Relaxed structures: P63/mmc TaS2(0001) on Fm-3m Ni(111)

4 cells of TaS2(0001) on 7 of Ni(111), with [2-1-10] along [2-31]; the film is strained by −2.3% and −2.3% in the plane and +2.1% along its normal. The learned potential PET-MAD placed the film on the substrate, for up to three pairs of terminations. DFT then relaxed up to 6 Å on each side of the interface, with the rest of the substrate held and the rest of the film rigid, and the same atoms of each slab alone.

The interface (42 Ni, 16 S and 8 Ta atoms), relaxed in r2SCAN+rVV10:
66
Lattice="-1.2265 6.3729 0 -4.9059 -4.2486 0 0 0 34.56" pbc="T T F"
Ni -4.906 -1.416 6.669
Ni -2.453 -1.416 6.669
Ni -3.679 0.708 6.669
Ni -1.226 0.708 6.669
Ni -4.906 2.832 6.669
Ni -2.453 2.832 6.669
Ni -1.226 4.957 6.669
Ni -4.906 -2.832 8.672
Ni -3.679 -0.708 8.672
Ni -1.226 -0.708 8.672
Ni -4.906 1.416 8.672
Ni -2.453 1.416 8.672
Ni -3.679 3.541 8.672
Ni -1.226 3.541 8.672
Ni -3.679 -2.124 10.675
Ni -4.906 0 10.675
Ni -2.453 0 10.675
Ni 0 0 10.675
Ni -3.679 2.124 10.675
Ni -1.226 2.124 10.675
Ni -2.453 4.249 10.675
Ni -4.907 -1.416 12.672
Ni -2.449 -1.422 12.674
Ni -3.68 0.704 12.672
Ni -1.225 0.707 12.679
Ni -4.903 2.836 12.674
Ni -2.457 2.83 12.674
Ni -1.223 4.955 12.672
Ni -4.914 -2.814 14.664
Ni -3.678 -0.719 14.664
Ni -1.206 -0.71 14.664
Ni -4.897 1.424 14.665
Ni -2.465 1.399 14.665
Ni -3.679 3.54 14.685
Ni -1.237 3.545 14.665
Ni -4.882 -4.211 16.636
Ni -4.907 0.002 16.625
Ni -2.437 -0.04 16.635
Ni -1.271 2.131 16.635
Ni -3.714 -2.13 16.688
Ni -3.659 2.099 16.691
Ni -2.443 4.282 16.691
S -4.294 -3.229 18.632
S -1.878 -1.025 18.634
S -2.404 2.153 18.634
S -4.902 0.007 18.747
Ta -3.671 -1.437 20.27
Ta -1.222 0.716 20.27
Ta -4.266 1.799 20.269
Ta -1.863 3.913 20.27
S -4.294 -3.192 21.83
S -1.845 -1.046 21.83
S -4.903 0.006 21.815
S -2.438 2.133 21.829
S -3.072 0.354 24.765
S -0.619 2.478 24.765
S -3.686 3.541 24.765
S -1.233 5.665 24.765
Ta -3.687 -1.419 26.336
Ta -1.234 0.705 26.336
Ta -4.3 1.767 26.336
Ta -1.847 3.891 26.336
S -3.075 0.352 27.919
S -0.622 2.477 27.919
S -3.689 3.539 27.919
S -1.236 5.663 27.919

The strained slab of P63/mmc TaS2(0001) alone (16 S and 8 Ta atoms), relaxed in r2SCAN+rVV10:
24
Lattice="-1.2265 6.3729 0 -4.9059 -4.2486 0 0 0 22.4" pbc="T T F"
S -4.279 -3.174 6.554
S -1.826 -1.049 6.554
S -4.892 0.012 6.556
S -2.439 2.137 6.554
Ta -3.666 -1.411 8.135
Ta -1.214 0.714 8.134
Ta -4.279 1.778 8.135
Ta -1.829 3.9 8.135
S -4.28 -3.176 9.709
S -1.826 -1.051 9.709
S -4.892 0.01 9.707
S -2.438 2.134 9.709
S -3.053 0.376 12.695
S -0.6 2.501 12.695
S -3.666 3.563 12.695
S -1.213 5.687 12.695
Ta -3.667 -1.397 14.266
Ta -1.214 0.727 14.266
Ta -4.281 1.789 14.266
Ta -1.828 3.914 14.266
S -3.056 0.375 15.849
S -0.603 2.499 15.849
S -3.669 3.561 15.849
S -1.216 5.685 15.849
